Relaxed surfaces of Zr2ON2 (Ibca)

Miller indices refer to the conventional cell with roughly a = 10.2 Å, b = 10.2 Å, c = 10.2 Å. A slab's termination, or an adsorbate's site, needn't be the most stable one. Unless it was free, the lattice is the bulk crystal's, which may come from another functional.

A (111) slab (64 N, 32 O and 64 Zr atoms), relaxed in r2SCAN:
160
Lattice="14.3261 0 0 -7.1202 12.429 0 0 0 25.9161" pbc="T T F"
O -5.481 11.458 7.516
N -0.049 2.035 7.608
N 5.393 11.485 7.607
N 3.577 1.917 7.865
N 6.957 2.123 7.946
N 10.837 2.232 7.852
O 6.847 8.324 7.893
N -1.97 5.028 8.048
N 5.448 5.322 8.003
O 8.923 4.99 8.113
O 3.869 8.259 8.092
N -1.91 11.674 8.094
Zr 14.245 0.056 8.277
Zr 8.911 2.773 8.428
Zr 5.176 3.21 8.366
Zr 7.275 6.351 8.446
Zr 11.027 0.228 8.518
Zr 1.723 2.673 8.498
Zr -1.67 3.052 8.547
Zr 8.581 9.565 8.505
Zr -3.819 12.34 8.561
Zr 6.981 0.119 8.656
Zr 10.684 6.109 8.675
Zr 3.677 6.28 8.687
Zr 5.321 9.703 8.684
O -1.965 7.624 8.822
Zr -0.365 6.118 8.893
Zr 2.049 9.182 8.938
Zr -1.832 9.744 8.913
N 1.56 7.024 8.954
N 0.328 10.308 9.018
N 9.106 7.545 9.163
N 9.015 0.784 9.326
O 3.117 4.247 9.28
O 0.347 4.14 9.415
N -3.909 10.165 9.381
N 3.442 10.679 9.403
O 12.603 0.892 9.645
N 1.574 0.975 9.597
N 7.205 10.527 9.581
O 8.814 3.354 10.448
N 5.469 3.185 10.461
N 7.014 6.137 10.484
O 6.684 0.088 10.729
N 10.803 5.953 10.703
N 3.789 6.473 10.721
N 12.329 3.424 10.834
O 3.894 0.016 10.872
N -0.365 6.318 10.927
N 5.192 9.097 10.921
O 1.861 9.058 11.022
N -1.675 9.557 10.986
Zr 8.902 6.983 11.194
Zr 3.744 4.282 11.279
Zr 1.716 6.875 11.265
Zr 0.232 10.536 11.317
Zr 8.701 1.17 11.354
Zr -2.087 7.462 11.392
Zr -3.678 10.465 11.448
Zr -0.105 4.112 11.466
Zr 7.09 4.163 11.519
Zr 3.618 10.417 11.496
Zr 1.91 0.93 11.621
Zr 5.255 1.426 11.727
Zr 12.48 1.435 11.707
Zr 10.484 3.999 11.691
Zr 5.549 7.223 11.68
Zr 6.88 10.275 11.667
O 5.258 11.684 11.917
N 0.184 2.092 12.032
N -5.568 11.288 12.014
O -4.02 8.357 12.136
N 1.891 11.669 12.115
N 10.437 1.919 12.243
N 3.394 2.411 12.227
N 1.853 4.971 12.153
O 7.506 8.258 12.263
N 7.166 2.267 12.513
N 8.767 5.201 12.515
O 5.406 5.018 12.583
O 1.629 7.5 13.333
N -1.732 7.318 13.401
N -0.131 10.252 13.403
O -0.471 4.26 13.653
N 3.641 10.108 13.689
N -3.403 10.6 13.673
N 5.143 0.85 13.801
O 11.054 4.162 13.78
N 5.181 7.548 13.763
N 12.602 1.23 13.902
N 6.85 10.427 13.884
O 1.776 0.835 13.999
Zr 0.154 2.244 14.249
Zr 1.485 5.296 14.237
Zr -3.449 8.52 14.225
Zr -5.446 11.084 14.209
Zr 1.779 11.093 14.189
Zr 5.125 11.589 14.295
Zr 3.416 2.102 14.42
Zr -0.056 8.356 14.397
Zr 10.713 2.054 14.468
Zr 9.122 5.057 14.525
Zr 7.139 8.406 14.451
Zr 6.802 1.983 14.6
Zr 3.29 8.237 14.637
Zr -1.667 11.348 14.562
Zr -1.868 5.536 14.722
Zr 5.318 5.644 14.651
N 8.709 2.961 14.93
O 5.173 3.461 14.894
O 10.261 0.074 15.044
N 1.842 3.422 14.995
N 7.399 6.2 14.989
N 9.032 9.095 15.082
O 7.47 0.002 15.187
N 3.245 6.046 15.195
N 10.558 6.566 15.213
N 0.021 6.382 15.432
O -1.779 9.165 15.468
N 1.565 9.334 15.455
N -0.171 1.992 16.335
N 5.46 11.543 16.319
O -5.568 11.627 16.272
N 3.592 1.84 16.513
N 10.943 2.354 16.535
O 6.687 8.379 16.501
O 3.917 8.272 16.636
N -1.981 11.735 16.59
N -2.072 4.974 16.753
N 6.706 2.211 16.898
Zr 8.866 2.775 17.003
Zr 4.985 3.337 16.978
N 5.474 5.495 16.962
Zr 7.4 6.401 17.023
O 8.999 4.894 17.094
Zr 1.714 2.816 17.232
Zr 3.357 6.238 17.229
Zr -3.649 6.41 17.241
Zr 0.053 12.4 17.26
Zr 10.853 0.178 17.355
Zr -1.547 2.954 17.412
Zr 8.705 9.467 17.369
Zr 5.311 9.846 17.418
Zr -3.993 12.291 17.398
Zr -0.24 6.168 17.47
Zr -1.877 9.746 17.488
Zr 14.236 0.034 17.639
Zr 1.858 9.309 17.55
N 8.944 0.845 17.823
O 3.166 4.26 17.824
O -1.889 7.529 17.803
N 1.586 7.197 17.913
N 9.005 7.491 17.868
O 0.187 4.195 18.023
N 0.077 10.396 17.97
N -3.802 10.287 18.064
N 3.458 10.601 18.052
N 1.642 1.034 18.309
N 7.083 10.484 18.308
O 12.515 1.06 18.4

A (110) slab (32 N, 16 O and 32 Zr atoms), relaxed in r2SCAN with the first 31 atoms held:
80
Lattice="8.7808 0 0 -2.9059 8.286 0 0 0 28.1292" pbc="T T F"
N -0.398 2.151 11.379
Zr -1.383 4.093 11.476
Zr 1.555 8.236 11.476
N 6.413 6.035 11.574
Zr 1.725 1.89 11.703
N 3.923 2.056 11.73
O 6.602 0.017 11.871
N 6.385 3.087 13.134
N 3.977 5.275 13.131
Zr -1.205 7.08 13.068
O -0.305 4.914 13.183
Zr 7.644 1.326 13.267
Zr 1.801 5.47 13.267
N 0.941 0.721 13.4
O 1.973 3.298 13.352
N 0.897 7.459 13.404
Zr 4.316 3.166 13.466
O 3.847 8.195 14.663
Zr 7.23 4.213 14.831
N -2.122 6.342 14.804
N 3.715 1.723 14.96
Zr 1.556 2.009 15.058
Zr 4.494 6.152 15.058
N -0.602 2.296 15.156
N 2.329 5.963 15.311
Zr 1.758 8.092 15.284
O 5.14 4.11 15.453
Zr 7.578 0.853 16.649
N 2.171 3.298 16.716
N -0.691 4.846 16.712
O 1.139 0.721 16.764
O 0.89 4.037 7.563
N 3.69 2.146 7.651
N 6.428 5.612 7.844
Zr 4.179 0.131 7.897
N 2.367 6.554 7.884
Zr 1.556 2.137 8.022
Zr 4.485 6.231 8.089
N -0.588 1.857 8.179
Zr -1.094 3.998 8.191
O -0.69 8.234 8.342
Zr 1.739 5.113 9.297
N 5.079 7.457 9.535
N 5.095 0.73 9.57
Zr 4.234 2.727 9.628
O 3.994 4.925 9.593
Zr -1.629 6.829 9.598
Zr 7.265 1.191 9.819
N 2.058 2.926 9.806
O 6.329 3.247 9.818
N -0.357 5.094 9.772
O -0.6 8.166 11.088
N 2.081 6.137 11.194
Zr 4.269 6.319 11.304
Zr 4.276 2.671 16.819
Zr -1.595 6.844 16.833
O 0.512 7.385 16.913
N 5.508 0.943 16.977
Zr 1.394 5.239 16.998
N 4.994 7.016 17.012
N 7.985 2.01 18.335
O 5.347 3.982 18.314
Zr 1.45 2.119 18.406
N 2.565 6.285 18.555
N 3.527 1.893 18.728
Zr -1.308 4.122 18.726
Zr 1.546 8.258 18.798
N -1.858 6.23 18.88
Zr 4.707 6.069 19.004
O 0.829 4.117 19.087
O 5.662 0.885 20.123
Zr 4.823 3 20.081
N 1.067 1.091 20.233
Zr 7.68 1.349 20.229
Zr 1.854 5.433 20.227
N 0.583 7.111 20.4
N 6.893 3.276 20.548
N 3.784 4.703 20.535
Zr -1.491 7.439 20.488
O 5.07 7.437 20.462
